Relaxed structures: P63mc ZnO(10-10) on Pbca HfO2(001)

3 cells of ZnO(10-10) on 1 of HfO2(001), with [0001] along [100]; the film is strained by +2.8% and −3.2% in the plane and +0.0% along its normal. The learned potential PET-MAD placed the film on the substrate, for up to three pairs of terminations. DFT then relaxed up to 6 Å on each side of the interface, with the rest of the substrate held and the rest of the film rigid, and the same atoms of each slab alone.

The strained slab of P63mc ZnO(10-10) alone (48 O and 48 Zn atoms), relaxed in r2SCAN+rVV10:
96
Lattice="5.037 0 0 0 9.9676 0 0 0 33.6" pbc="T T F"
O 1.402 0.346 6.603
O 1.403 3.669 6.603
O 1.402 6.992 6.604
Zn 3.23 0.346 6.897
Zn 3.231 3.669 6.896
Zn 3.23 6.991 6.897
Zn 0.877 2.008 7.384
Zn 0.878 5.331 7.385
Zn 0.877 8.653 7.385
O 3.948 2.008 7.492
O 3.949 5.33 7.493
O 3.948 8.652 7.493
O 1.421 2.004 9.356
Zn 3.385 2.005 9.416
O 1.421 5.327 9.356
Zn 3.386 5.327 9.416
O 1.421 8.649 9.356
Zn 3.385 8.649 9.416
Zn 0.895 0.342 10.246
Zn 0.895 3.665 10.246
Zn 0.895 6.987 10.246
O 3.949 0.344 10.265
O 3.949 3.666 10.265
O 3.949 6.989 10.265
Zn 3.396 0.339 12.147
Zn 3.396 3.661 12.147
Zn 3.396 6.984 12.147
O 1.419 0.343 12.154
O 1.419 3.665 12.154
O 1.419 6.988 12.154
Zn 0.878 2.002 13.06
O 3.938 2.003 13.052
Zn 0.878 5.324 13.06
O 3.938 5.325 13.052
Zn 0.878 8.647 13.06
O 3.938 8.648 13.052
Zn 3.396 2 14.945
Zn 3.396 5.323 14.945
Zn 3.396 8.645 14.945
O 1.419 2.004 14.952
O 1.419 5.327 14.952
O 1.419 8.649 14.952
Zn 0.878 0.34 15.858
O 3.938 0.342 15.85
Zn 0.878 3.663 15.858
O 3.938 3.664 15.85
Zn 0.878 6.985 15.858
O 3.938 6.987 15.85
Zn 3.396 0.339 17.743
Zn 3.396 3.661 17.743
Zn 3.396 6.984 17.743
O 1.419 0.343 17.75
O 1.419 3.665 17.75
O 1.419 6.988 17.75
O 3.938 2.003 18.648
O 3.938 5.325 18.648
O 3.938 8.648 18.648
Zn 0.878 2.002 18.656
Zn 0.878 5.324 18.656
Zn 0.878 8.647 18.656
O 1.419 2.004 20.548
Zn 3.396 2 20.541
O 1.419 5.327 20.548
Zn 3.396 5.323 20.541
O 1.419 8.649 20.548
Zn 3.396 8.645 20.541
O 3.938 0.342 21.446
O 3.938 3.664 21.446
O 3.938 6.987 21.446
Zn 0.878 0.34 21.454
Zn 0.878 3.663 21.454
Zn 0.878 6.985 21.454
O 1.433 0.344 23.336
O 1.433 3.667 23.336
O 1.433 6.99 23.336
Zn 3.415 0.342 23.355
Zn 3.415 3.665 23.355
Zn 3.415 6.987 23.355
Zn 0.869 2.005 24.186
O 3.941 2.004 24.243
Zn 0.869 5.328 24.186
O 3.941 5.327 24.243
O 3.941 8.649 24.243
Zn 0.869 8.65 24.186
O 1.43 2.008 26.109
O 1.43 5.33 26.109
O 1.43 8.653 26.109
Zn 3.396 2.007 26.216
Zn 3.396 5.33 26.216
Zn 3.396 8.653 26.216
Zn 0.712 0.346 26.705
Zn 0.712 3.669 26.705
Zn 0.712 6.992 26.705
O 3.92 0.346 26.997
O 3.92 3.669 26.997
O 3.92 6.991 26.997
